Relaxed structures from a DFT study of interstitial H near the interface of SiO2 on Si(111)

They can include metastable forms and reference structures, such as a clean host or a free molecule. Learned potentials proposed many of the starting structures, and made any amorphous part.

A periodic cell (H7O85Si182, net moment 1 μB), relaxed in r2SCAN:
274
Lattice="11.5491 0 0 0 13.3358 0 -0.2515 0.7446 30.4363" pbc="T T T"
Si 9.526 3.621 0.55
Si 7.602 0.197 0.633
Si 11.428 0.28 0.677
Si 1.944 3.449 0.725
Si 0.021 6.891 0.718
Si 3.742 6.929 0.728
Si 1.845 10.27 0.702
Si 5.599 10.331 0.68
Si 9.578 10.258 0.657
Si 3.772 0.386 0.764
Si 5.651 3.595 0.806
Si 7.604 6.847 0.834
Si 7.582 9.162 1.334
Si 7.626 2.46 1.374
Si 11.446 2.506 1.421
Si 1.841 12.517 1.413
Si 1.886 5.713 1.478
Si 9.598 5.802 1.472
Si 11.482 9.128 1.465
Si 3.744 9.15 1.507
Si 5.664 12.521 1.494
Si 9.532 12.469 1.464
Si 5.646 5.812 1.571
Si 3.799 2.492 1.748
Si 7.61 9.154 3.739
Si 7.623 2.47 3.766
Si 11.461 2.494 3.8
Si 1.865 5.769 3.842
Si 9.576 5.797 3.828
Si 11.469 9.126 3.816
Si 1.845 12.493 3.789
Si 5.686 12.495 3.848
Si 9.54 12.476 3.818
Si 5.673 5.816 3.903
Si 3.767 9.148 3.853
Si 3.771 2.477 4.042
Si 9.539 1.375 4.58
Si 7.63 4.692 4.59
Si 11.479 4.692 4.64
Si 1.844 8.011 4.602
Si 9.525 8.034 4.584
Si 5.704 8.055 4.622
Si 3.755 11.38 4.623
Si 7.614 11.358 4.593
Si 11.478 11.36 4.571
Si 1.797 1.35 4.66
Si 5.726 1.361 4.67
Si 3.767 4.712 4.723
Si 9.517 1.405 6.934
Si -0.054 11.323 6.92
Si 1.804 1.346 7.025
Si 5.705 1.354 7.015
Si 7.626 4.704 6.954
Si 11.483 4.704 6.989
Si 1.854 8.017 6.959
Si 9.535 8.028 6.959
Si 5.708 8.054 6.98
Si 3.776 11.375 6.985
Si 7.642 11.364 6.958
Si 3.773 4.704 7.051
Si 9.546 3.609 7.749
Si 1.855 10.236 7.745
Si 7.633 0.249 7.763
Si 3.756 0.256 7.789
Si 1.835 3.577 7.792
Si 5.716 3.586 7.766
Si 3.781 6.936 7.775
Si 7.616 6.922 7.767
Si 11.472 6.931 7.754
Si 9.564 10.249 7.751
Si 5.712 10.274 7.767
Si 11.329 13.508 7.825
H 10.058 12.709 8.484
Si 1.862 3.601 10.139
Si 5.738 3.598 10.112
Si 9.556 3.602 10.102
Si -0.055 6.936 10.117
Si 3.79 6.937 10.123
Si 7.631 6.937 10.136
Si 1.838 10.243 10.104
Si 5.716 10.273 10.127
Si 9.572 10.276 10.127
Si 7.654 13.582 10.121
Si -0.065 0.264 10.208
Si 3.795 0.265 10.156
Si -0.077 2.506 10.908
Si 3.807 2.515 10.897
Si 7.653 2.465 10.894
Si 1.871 5.823 10.917
Si 5.7 5.81 10.916
Si 9.569 5.828 10.887
Si -0.081 9.142 10.948
Si 3.777 9.161 10.883
Si 7.646 9.17 10.918
Si 1.866 12.455 10.902
Si 5.727 12.486 10.937
Si 9.546 12.483 10.987
Si 3.824 2.541 13.245
Si 7.672 2.462 13.243
Si 9.59 5.832 13.236
Si 3.771 9.156 13.225
Si 1.84 12.441 13.247
Si -0.076 2.489 13.251
Si 1.885 5.817 13.282
Si 5.696 5.797 13.278
Si -0.09 9.133 13.328
Si 7.648 9.171 13.285
Si 5.717 12.486 13.307
Si 9.505 12.482 13.359
Si 1.893 1.37 13.856
Si 7.672 4.696 13.943
Si 5.724 1.402 14.03
Si -0.048 4.708 14.038
Si 5.703 8.046 13.958
Si 3.778 11.358 14.04
Si 9.577 1.386 14.134
Si 1.874 8.036 14.063
Si 9.518 8.013 14.135
Si -0.114 11.37 14.084
Si 3.776 4.728 14.193
Si 7.593 11.352 14.212
Si 1.934 1.347 16.141
Si 7.703 4.661 16.258
Si 5.698 8.046 16.277
Si 5.721 1.414 16.373
Si -0.013 4.719 16.386
Si 1.889 8.04 16.419
Si 3.748 11.346 16.388
Si 11.383 11.363 16.443
Si 9.61 1.411 16.527
Si 9.483 7.947 16.532
Si 3.78 4.734 16.643
Si 7.554 11.333 16.638
Si 3.805 13.587 17.046
Si 1.774 10.277 17.114
Si 0.072 13.623 17.082
Si 1.819 3.455 17.165
Si 5.81 3.642 17.166
Si 7.455 6.793 17.167
Si -0.034 6.934 17.183
Si 7.611 13.649 17.191
Si 9.623 3.682 17.253
Si 3.857 7.051 17.321
Si 5.562 10.156 17.297
Si 9.5 10.159 17.323
H 3.761 13.623 18.526
O 0.545 0.457 18.665
O 1.525 3.002 18.744
O 6.923 6.473 18.722
O 1.661 10.315 18.748
O 7.419 0.548 18.816
O 6.16 3.872 18.773
O 9.739 3.915 18.894
O 4.137 7.44 18.927
O 5.243 9.85 18.91
O 9.571 9.926 18.97
Si 0.165 6.835 19.514
Si 1.197 1.64 19.563
Si 6.571 5.174 19.659
H 1.202 5.848 19.897
Si 4.537 8.724 19.873
O 10.246 6.294 20.049
O 0.598 8.296 20.131
O 7.99 11.669 20.055
Si 9.528 4.835 20.224
Si 1.617 9.568 20.172
Si 8.033 13.276 20.165
O 2.541 1.1 20.278
Si 8.91 10.38 20.375
O 9.541 13.798 20.361
O 7.934 4.907 20.484
O 3.142 9.187 20.549
O 0.127 1.925 20.734
O 5.31 5.379 20.666
O 5.535 8.484 21.149
O 7.99 9.247 21.061
O 1.119 10.657 21.248
O 10.05 10.748 21.438
O 7.2 13.751 21.43
Si 10.64 0.91 21.451
O 4.777 1.395 21.543
O 10.162 4.183 21.54
Si 3.179 1.47 21.707
Si -0.119 11.308 22.034
O -0.14 12.921 21.955
O 2.728 2.967 22.147
Si 6.711 9.172 22.053
Si 5.187 5.523 22.274
Si 6.034 0.877 22.402
O 1.373 6.798 22.59
O 6.301 10.648 22.585
O 10.014 1.798 22.661
O 6.633 6.116 22.669
O 3.931 6.45 22.744
Si 10.444 3.359 22.886
O 2.662 13.777 22.856
H 0.583 7.194 22.964
O 5.12 4.116 23.069
O 0.436 3.428 23.273
O 5.562 13 23.331
O 6.623 2.023 23.361
Si 2.004 3.391 23.541
O 7.092 8.427 23.463
Si 2.551 6.344 23.609
O -0.012 10.855 23.568
Si 6.034 11.572 23.881
Si 7.014 6.907 24.01
Si 5.999 3.281 24.133
O 9.7 4.037 24.135
O 2.466 4.812 24.09
Si 2.278 0.706 24.417
O 8.415 6.347 24.631
O 2.365 2.295 24.674
O 0.753 13.608 24.673
O 7.221 4.075 24.796
O 4.819 11.037 24.797
O 7.337 11.743 24.844
O 2.296 10.871 24.939
H 9.863 13.07 24.858
O 5.78 6.619 25.046
O 2.377 7.167 25.003
Si 0.712 10.588 24.974
Si 8.639 4.782 25.064
O 5.034 2.837 25.35
O 0.565 9.026 25.305
O 3.307 13.237 25.368
Si 3.544 11.649 25.581
Si 11.106 13.067 25.624
Si 1.469 7.942 26.091
O 0.022 11.563 26.065
Si 7.542 11.974 26.437
O 9.077 4.671 26.617
Si 5.721 6.263 26.632
O 7.522 13.543 26.819
Si 5.084 3.243 26.915
O 8.943 11.292 26.884
O 10.925 13.991 26.926
O 5.791 4.7 27.023
O 0.346 7.122 26.951
O 7.031 7.027 27.149
O 2.47 8.601 27.184
O 3.758 11.422 27.172
O 4.351 6.792 27.271
O 6.366 11.253 27.251
O 3.62 3.308 27.569
O 5.907 2.118 27.72
O 8.474 2.42 27.796
O 10.924 3.168 27.802
O 10.633 9.367 27.792
Si 7.3 1.346 27.945
O 1.55 1.766 27.913
Si 9.407 3.721 27.887
Si -0.051 1.668 28.03
Si 3.757 8.082 28.02
O 4.902 9.215 28.033
Si 5.022 10.824 27.995
O 9.465 7.046 28.081
Si 10.907 7.777 28.065
Si 9.311 10.27 28.08
O 8.068 9.235 28.246
Si 7.966 7.623 28.286
Si 2.68 2.628 28.68
O 9.202 4.444 29.326
O 9.468 11.111 29.447
O 7.317 14.052 29.431
O 11.062 1.078 29.47
O 0.015 7.592 29.522
O 3.362 7.682 29.522
O 5.071 11.356 29.51
O 3.512 1.574 29.601
O 1.981 3.81 29.567
H 1.613 10.967 29.645
O 7.27 7.21 29.668
H 5.22 4.359 29.762

A periodic cell (H7O85Si182, charge +1), relaxed in r2SCAN:
274
Lattice="11.5491 0 0 0 13.3358 0 -0.2515 0.7446 30.4363" pbc="T T T"
Si 9.535 3.62 0.544
Si 7.606 0.194 0.628
Si 9.582 10.256 0.646
Si 11.434 0.28 0.676
Si 1.955 3.443 0.718
Si 0.027 6.877 0.7
Si 3.748 6.925 0.717
Si 1.855 10.27 0.695
Si 5.604 10.328 0.669
Si 3.779 0.383 0.759
Si 5.669 3.592 0.799
Si 7.612 6.843 0.826
Si 7.587 9.159 1.322
Si 7.641 2.455 1.374
Si 11.454 2.505 1.418
Si 11.491 9.117 1.433
Si 1.846 12.515 1.413
Si 1.894 5.707 1.466
Si 9.604 5.799 1.466
Si 3.751 9.146 1.499
Si 5.67 12.516 1.485
Si 9.538 12.467 1.458
Si 5.654 5.81 1.56
Si 3.816 2.492 1.734
Si 7.612 9.148 3.725
Si 7.639 2.463 3.767
Si 11.47 2.498 3.796
Si 1.875 5.759 3.829
Si 9.581 5.79 3.82
Si 3.775 9.142 3.843
Si 11.476 9.089 3.78
Si 1.859 12.492 3.792
Si 5.689 12.494 3.839
Si 9.533 12.473 3.814
Si 5.682 5.812 3.891
Si 3.792 2.478 4.024
Si 11.475 11.331 4.506
Si 1.814 1.361 4.64
Si 9.559 1.368 4.588
Si 7.636 4.689 4.586
Si 11.487 4.695 4.636
Si 1.856 7.998 4.59
Si 9.525 8.028 4.572
Si 5.711 8.05 4.615
Si 3.764 11.371 4.614
Si 7.612 11.35 4.583
Si 5.741 1.357 4.664
Si 3.779 4.71 4.714
Si 11.475 10.995 6.82
Si 7.622 4.716 6.948
Si 1.872 7.977 6.948
Si 9.534 8.004 6.948
Si 7.623 11.369 6.945
Si 1.89 1.43 6.999
Si 5.727 1.357 7.009
Si 9.491 1.429 6.951
Si 3.806 4.722 7.041
Si 11.486 4.709 6.985
Si 5.715 8.067 6.973
Si 3.773 11.385 6.973
H -0.005 12.498 7.318
Si 7.636 0.236 7.787
Si 3.782 0.261 7.801
Si 1.866 3.641 7.803
Si 5.729 3.586 7.773
Si 9.539 3.639 7.765
Si 3.807 6.938 7.783
Si 7.609 6.925 7.775
Si 11.476 6.93 7.763
Si 1.899 10.183 7.764
Si 9.496 10.21 7.783
Si 5.702 10.281 7.775
Si 11.451 0.624 7.929
Si 7.63 0.252 10.136
Si 5.737 3.604 10.118
Si 9.549 3.614 10.115
Si -0.056 6.934 10.124
Si 3.789 6.94 10.13
Si 7.627 6.94 10.144
Si 1.829 10.242 10.12
Si 5.708 10.279 10.134
Si 3.788 0.276 10.165
Si 11.454 0.273 10.237
Si 1.863 3.607 10.15
Si 9.565 10.266 10.152
Si -0.085 2.526 10.931
Si 3.807 2.523 10.908
Si 7.648 2.473 10.905
Si 1.87 5.828 10.931
Si 5.698 5.814 10.927
Si 9.565 5.838 10.9
Si 3.774 9.163 10.894
Si 7.632 9.17 10.932
Si 1.856 12.462 10.896
Si -0.083 9.136 10.962
Si 5.711 12.487 10.953
Si 9.514 12.479 10.983
Si 9.587 5.838 13.247
Si 3.768 9.161 13.236
Si 1.835 12.447 13.246
Si -0.077 2.501 13.271
Si 3.822 2.548 13.255
Si 7.668 2.467 13.254
Si 1.885 5.824 13.294
Si 5.693 5.801 13.288
Si -0.094 9.135 13.341
Si 7.643 9.175 13.297
Si 5.712 12.491 13.321
Si 9.506 12.489 13.361
Si 1.891 1.375 13.861
Si 5.72 1.408 14.039
Si 7.67 4.702 13.951
Si 5.699 8.05 13.968
Si 3.772 11.364 14.046
Si 9.574 1.392 14.141
Si -0.05 4.719 14.052
Si 1.873 8.042 14.073
Si 9.514 8.017 14.146
Si -0.115 11.374 14.087
Si 3.775 4.733 14.205
Si 7.591 11.358 14.218
Si 1.931 1.35 16.145
Si 7.701 4.664 16.264
Si 5.695 8.049 16.285
Si 5.717 1.418 16.381
Si -0.014 4.726 16.398
Si 1.886 8.044 16.427
Si 3.742 11.351 16.393
Si 11.378 11.367 16.446
Si 9.607 1.414 16.535
Si 9.48 7.949 16.54
Si 7.553 11.338 16.645
Si 3.778 4.738 16.653
Si 1.77 10.282 17.119
Si 0.069 13.626 17.086
Si 3.801 13.591 17.051
Si 1.816 3.458 17.171
Si 5.808 3.645 17.172
Si 7.452 6.795 17.173
Si -0.036 6.94 17.192
Si 7.607 13.654 17.197
Si 9.622 3.686 17.26
Si 3.854 7.056 17.328
Si 5.558 10.161 17.3
Si 9.498 10.161 17.328
H 3.754 13.628 18.531
O 0.545 0.458 18.664
O 1.522 3.002 18.745
O 6.92 6.473 18.724
O 1.654 10.32 18.75
O 7.413 0.555 18.818
O 6.164 3.873 18.775
O 9.739 3.919 18.896
O 4.134 7.446 18.93
O 5.237 9.855 18.91
O 9.575 9.921 18.97
Si 0.164 6.84 19.524
Si 1.194 1.641 19.569
Si 6.571 5.175 19.665
H 1.202 5.852 19.896
Si 4.533 8.73 19.879
O 10.243 6.299 20.049
O 7.992 11.668 20.032
O 0.595 8.303 20.133
Si 9.529 4.839 20.23
Si 1.612 9.576 20.178
Si 8.029 13.274 20.166
O 2.537 1.099 20.28
Si 8.909 10.382 20.374
O 9.536 13.801 20.359
O 7.935 4.909 20.487
O 3.138 9.195 20.549
O 0.119 1.928 20.732
O 5.307 5.379 20.666
O 5.534 8.489 21.149
O 7.987 9.251 21.059
O 1.113 10.667 21.248
O 10.044 10.758 21.437
O 7.195 13.731 21.434
Si 10.632 0.914 21.453
O 4.776 1.391 21.54
O 10.168 4.19 21.542
Si 3.178 1.469 21.709
Si -0.125 11.316 22.038
O -0.146 12.928 21.959
O 2.729 2.967 22.146
Si 6.71 9.177 22.054
Si 5.185 5.525 22.275
Si 6.031 0.874 22.402
O 1.37 6.799 22.584
O 6.3 10.654 22.582
O 10.004 1.805 22.659
O 6.632 6.12 22.666
O 3.928 6.453 22.738
Si 10.445 3.362 22.889
O 2.659 13.778 22.858
H 0.574 7.182 22.96
O 5.118 4.119 23.071
O 6.627 2.026 23.349
O 0.437 3.418 23.275
O 5.557 13.005 23.34
Si 2.005 3.391 23.541
O 7.09 8.431 23.463
Si 2.549 6.346 23.603
O -0.017 10.86 23.57
Si 6.032 11.574 23.881
Si 7.012 6.91 24.007
Si 6.002 3.28 24.128
O 9.706 4.047 24.136
O 2.463 4.815 24.087
Si 2.279 0.709 24.42
O 8.411 6.351 24.634
O 2.372 2.298 24.675
O 0.753 13.616 24.68
O 7.224 4.074 24.793
O 4.82 11.036 24.798
O 7.337 11.742 24.842
O 2.294 10.871 24.937
H 9.863 13.07 24.857
O 5.777 6.62 25.042
O 2.38 7.173 24.995
Si 0.71 10.59 24.974
Si 8.638 4.785 25.062
O 5.043 2.828 25.347
O 0.562 9.029 25.305
O 3.307 13.238 25.371
Si 3.543 11.649 25.578
Si 11.105 13.067 25.624
Si 1.469 7.944 26.081
O 0.023 11.565 26.067
Si 7.544 11.972 26.432
O 9.075 4.669 26.617
Si 5.718 6.261 26.625
O 7.529 13.541 26.82
Si 5.089 3.239 26.909
O 0.348 7.118 26.939
O 8.945 11.287 26.879
O 10.916 13.987 26.93
O 5.79 4.698 27.021
O 7.024 7.029 27.148
O 2.467 8.6 27.182
O 3.757 11.419 27.17
O 4.349 6.787 27.27
O 6.371 11.254 27.254
O 3.626 3.3 27.567
O 5.912 2.118 27.722
O 8.48 2.417 27.811
O 10.928 3.167 27.805
O 10.637 9.363 27.8
Si 7.304 1.344 27.942
O 1.55 1.758 27.908
Si 9.411 3.72 27.883
Si -0.051 1.665 28.025
Si 3.756 8.081 28.011
O 4.902 9.213 28.033
Si 5.022 10.822 27.987
O 9.464 7.043 28.069
Si 10.908 7.769 28.051
Si 9.314 10.267 28.074
Si 7.968 7.621 28.277
O 8.072 9.234 28.253
Si 2.682 2.619 28.67
O 9.211 4.447 29.326
O 9.471 11.116 29.442
O 7.318 14.047 29.431
O 11.07 1.079 29.474
O 0.017 7.568 29.51
O 3.362 7.682 29.517
O 5.07 11.354 29.506
O 3.51 1.564 29.598
O 1.985 3.799 29.564
H 1.628 10.981 29.639
O 7.28 7.202 29.664
H 5.251 4.353 29.754

A periodic cell (H7O85Si182, net moment 1 μB), relaxed in r2SCAN:
274
Lattice="11.5491 0 0 0 13.3358 0 -0.2515 0.7446 30.4363" pbc="T T T"
Si 9.519 3.64 0.539
Si 7.59 0.208 0.623
Si 11.419 0.292 0.68
Si 1.931 3.46 0.717
Si 0.015 6.911 0.724
Si 3.734 6.947 0.725
Si 1.834 10.287 0.706
Si 5.591 10.343 0.681
Si 9.571 10.27 0.658
Si 3.763 0.399 0.766
Si 5.624 3.624 0.769
Si 7.598 6.863 0.83
Si 7.597 2.486 1.321
Si 7.574 9.176 1.335
Si 11.433 2.519 1.421
Si 1.831 12.531 1.421
Si 1.88 5.724 1.472
Si 9.591 5.819 1.47
Si 11.476 9.148 1.48
Si 3.733 9.165 1.508
Si 5.655 12.533 1.491
Si 9.522 12.483 1.463
Si 5.638 5.83 1.563
Si 3.793 2.511 1.734
Si 7.587 2.504 3.707
Si 7.605 9.165 3.739
Si 11.452 2.509 3.801
Si 1.86 5.78 3.837
Si 9.569 5.817 3.825
Si 11.467 9.153 3.832
Si 1.841 12.504 3.797
Si 5.676 12.509 3.845
Si 9.53 12.485 3.819
Si 5.666 5.833 3.895
Si 3.76 9.161 3.853
Si 3.767 2.495 4.026
Si 9.492 1.403 4.505
Si 1.8 1.365 4.645
Si 7.622 4.711 4.578
Si 11.473 4.706 4.634
Si 1.839 8.02 4.605
Si 5.698 8.068 4.619
Si 9.524 8.053 4.587
Si 3.752 11.389 4.625
Si 7.604 11.37 4.589
Si 11.47 11.387 4.599
Si 5.723 1.378 4.655
Si 3.764 4.725 4.719
Si 9.205 1.572 6.805
Si 7.608 4.748 6.944
Si 1.897 1.374 7.002
Si 5.722 1.372 7.004
Si 3.781 4.707 7.048
Si 11.484 4.702 6.982
Si 1.865 7.994 6.961
Si 9.546 8.045 6.961
Si 5.702 8.068 6.977
Si -0.039 11.295 6.958
Si 3.771 11.379 6.985
Si 7.637 11.355 6.952
H 10.533 0.824 7.331
Si 7.592 0.222 7.778
Si 3.8 0.257 7.783
Si 1.843 3.592 7.795
Si 5.726 3.595 7.766
Si 9.515 3.669 7.753
Si 3.794 6.929 7.779
Si 11.477 6.926 7.756
Si 7.616 6.959 7.764
Si 1.871 10.206 7.753
Si 5.703 10.278 7.77
Si 9.556 10.258 7.77
Si 0.259 13.375 7.947
Si 1.868 3.587 10.14
Si 5.742 3.592 10.109
Si 9.56 3.589 10.103
Si -0.049 6.923 10.117
Si 3.797 6.926 10.126
Si 7.636 6.928 10.134
Si 1.85 10.228 10.112
Si 5.719 10.266 10.13
Si 9.572 10.253 10.138
Si 7.655 13.575 10.13
Si 3.801 0.258 10.155
Si -0.048 13.555 10.237
Si -0.072 2.481 10.894
Si 3.817 2.505 10.897
Si 7.656 2.46 10.893
Si 1.877 5.811 10.918
Si 5.708 5.801 10.917
Si 9.575 5.817 10.884
Si 3.785 9.147 10.891
Si 7.646 9.155 10.923
Si 1.888 12.431 10.928
Si 5.729 12.477 10.942
Si -0.07 9.128 10.952
Si 9.542 12.46 10.974
Si -0.062 2.474 13.24
Si 3.835 2.53 13.245
Si 7.682 2.451 13.242
Si 9.599 5.82 13.234
Si 3.785 9.142 13.233
Si 1.895 5.806 13.282
Si 5.707 5.786 13.279
Si -0.079 9.12 13.331
Si 7.658 9.158 13.288
Si 1.872 12.42 13.269
Si 5.731 12.475 13.312
Si 9.527 12.472 13.351
Si 1.907 1.356 13.855
Si 7.682 4.685 13.943
Si 5.735 1.392 14.029
Si -0.038 4.693 14.032
Si 5.716 8.032 13.964
Si 9.59 1.375 14.126
Si 1.886 8.024 14.065
Si 9.53 8.001 14.137
Si 3.803 11.339 14.059
Si -0.094 11.357 14.084
Si 3.787 4.717 14.193
Si 7.612 11.343 14.207
Si 1.945 1.337 16.14
Si 7.712 4.651 16.257
Si 5.709 8.035 16.282
Si 5.732 1.404 16.371
Si -0.004 4.706 16.381
Si 1.9 8.029 16.421
Si 3.764 11.334 16.403
Si 11.393 11.352 16.441
Si 9.621 1.399 16.521
Si 9.494 7.935 16.533
Si 3.789 4.724 16.642
Si 7.568 11.323 16.633
Si 3.817 13.579 17.048
Si 1.785 10.268 17.116
Si 0.083 13.613 17.079
Si 1.828 3.445 17.163
Si 5.819 3.632 17.166
Si 9.632 3.671 17.25
Si 7.465 6.782 17.169
Si -0.023 6.921 17.181
Si 7.622 13.639 17.186
Si 3.868 7.041 17.323
Si 5.577 10.145 17.303
Si 9.51 10.149 17.322
H 3.773 13.623 18.528
O 1.53 2.994 18.742
O 6.932 6.46 18.724
O 1.662 10.306 18.749
O 0.552 13.784 18.663
O 7.429 0.539 18.811
O 6.167 3.861 18.774
O 9.745 3.903 18.891
O 4.146 7.43 18.929
O 5.262 9.836 18.917
O 9.574 9.92 18.97
Si 0.173 6.822 19.513
Si 1.202 1.633 19.561
Si 6.577 5.163 19.66
H 1.208 5.835 19.897
Si 4.546 8.713 19.876
O 10.252 6.282 20.045
O 0.605 8.284 20.128
O 7.989 11.662 20.058
Si 9.535 4.824 20.221
Si 1.622 9.557 20.172
Si 8.037 13.269 20.163
O 2.545 1.093 20.278
Si 8.913 10.374 20.375
O 9.547 13.785 20.358
O 7.941 4.895 20.485
O 3.148 9.18 20.546
O 0.131 1.917 20.73
O 5.315 5.369 20.666
O 7.994 9.24 21.061
O 5.539 8.475 21.155
O 1.123 10.643 21.249
Si 10.645 0.9 21.447
O 10.053 10.743 21.436
O 7.204 13.756 21.424
O 4.779 1.397 21.543
O 10.171 4.172 21.536
Si 3.18 1.467 21.706
Si -0.115 11.3 22.032
O -0.131 12.913 21.951
O 2.727 2.964 22.144
Si 6.716 9.166 22.055
Si 5.189 5.517 22.274
Si 6.037 0.876 22.399
O 1.375 6.804 22.593
O 6.308 10.643 22.586
O 10.017 1.787 22.657
O 6.634 6.112 22.669
O 3.932 6.445 22.742
Si 10.445 3.348 22.884
O 2.663 13.776 22.856
H 0.589 7.205 22.968
O 5.12 4.111 23.071
O 0.436 3.416 23.277
O 5.564 12.994 23.322
O 6.623 2.018 23.363
Si 2.004 3.387 23.539
O 7.098 8.423 23.464
Si 2.553 6.342 23.609
O -0.011 10.852 23.567
Si 6.038 11.57 23.879
Si 7.016 6.903 24.009
Si 5.999 3.276 24.135
O 9.696 4.027 24.128
O 2.463 4.81 24.087
Si 2.282 0.705 24.417
O 8.418 6.342 24.625
O 2.372 2.294 24.672
O 0.757 13.61 24.678
O 7.22 4.072 24.798
O 4.824 11.036 24.796
O 7.338 11.748 24.843
O 2.299 10.872 24.934
H 9.868 13.068 24.853
O 5.782 6.618 25.046
O 2.383 7.162 25.006
Si 0.716 10.586 24.971
Si 8.639 4.777 25.059
O 0.573 9.023 25.3
O 5.035 2.832 25.352
O 3.313 13.237 25.365
Si 3.548 11.649 25.578
Si 11.108 13.063 25.624
Si 1.477 7.944 26.091
O 0.025 11.56 26.062
Si 7.543 11.989 26.434
O 9.081 4.672 26.61
Si 5.725 6.263 26.632
O 7.525 13.561 26.806
Si 5.079 3.242 26.916
O 8.945 11.311 26.885
O 10.919 13.983 26.928
O 5.786 4.699 27.023
O 0.356 7.132 26.962
O 7.039 7.019 27.147
O 2.482 8.611 27.176
O 3.758 11.422 27.169
O 4.359 6.797 27.277
O 6.368 11.277 27.256
O 3.614 3.309 27.567
O 5.9 2.12 27.726
O 8.465 2.434 27.816
O 10.922 3.164 27.792
O 10.633 9.38 27.781
Si 7.297 1.352 27.944
O 1.545 1.763 27.906
Si 9.41 3.728 27.884
Si -0.055 1.665 28.027
Si 3.766 8.092 28.017
O 4.915 9.223 28.026
Si 5.025 10.833 27.994
O 9.471 7.058 28.081
Si 10.91 7.793 28.066
Si 9.311 10.279 28.074
O 8.067 9.243 28.228
Si 7.97 7.631 28.28
Si 2.67 2.63 28.676
O 9.221 4.468 29.316
O 9.466 11.11 29.448
O 7.313 14.039 29.423
O 11.06 1.085 29.472
O 0.011 7.625 29.529
O 3.361 7.703 29.519
O 5.064 11.361 29.51
O 3.5 1.578 29.6
O 1.964 3.81 29.559
H 1.598 10.985 29.649
H 5.162 4.413 29.731
O 7.271 7.228 29.663
